Relaxed crystal structures

Ni3Fe3O8 (Imm2), relaxed in r2SCAN+U:
{"group": "Imm2", "cell": {"a": 5.872, "b": 5.912, "c": 8.303}, "sites": [["Ni", "2a", 0, 0, 0], ["Fe", "2b", 0, 0.5, 0.7414], ["Fe", "4d", 0, 0.2503, 0.3705], ["Ni", "4c", 0.2501, 0, 0.6202], ["O", "4d", 0, 0.2585, 0.1282], ["O", "4c", 0.2629, 0, 0.8681], ["O", "4d", 0, 0.2406, 0.6106], ["O", "4c", 0.2351, 0, 0.3723]]}

Ni3Fe3O8 (Cm), relaxed in r2SCAN+U:
{"group": "Cm", "cell": {"a": 10.286, "b": 5.877, "c": 5.913, "beta": 124.56}, "sites": [["Ni", "2a", 0, 0, 0], ["Ni", "2a", 0.0007, 0, 0.4977], ["Ni", "2a", 0.3768, 0, 0.1261], ["Fe", "2a", 0.6203, 0, 0.8573], ["Fe", "4b", 0.2464, 0.2463, 0.4906], ["O", "2a", 0.2425, 0, 0.2587], ["O", "2a", 0.2482, 0, 0.722], ["O", "2a", 0.7428, 0, 0.2516], ["O", "2a", 0.7567, 0, 0.7383], ["O", "4b", 0.0099, 0.2264, 0.2769], ["O", "4b", 0.4915, 0.2698, 0.7238]]}

Ni3Co2MnO8 (R-3m), relaxed in r2SCAN+U:
{"group": "R-3m", "cell": {"a": 5.812, "c": 14.363}, "sites": [["Mn", "3a", 0, 0, 0], ["Ni", "9d", 0.5, 0, 0.5], ["Co", "6c", 0, 0, 0.3686], ["O", "6c", 0, 0, 0.2361], ["O", "18h", 0.1521, -0.1521, 0.0803]]}

Ni2MnOsO6 (R3), relaxed in r2SCAN+U:
{"group": "R3", "cell": {"a": 5.063, "c": 13.716}, "sites": [["Os", "3a", 0, 0, 0.156], ["Ni", "3a", 0, 0, 0.357], ["Mn", "3a", 0, 0, 0.652], ["Ni", "3a", 0, 0, 0.8524], ["O", "9b", 0.2965, -0.0135, 0.2494], ["O", "9b", -0.3186, -0.02, 0.7508]]}
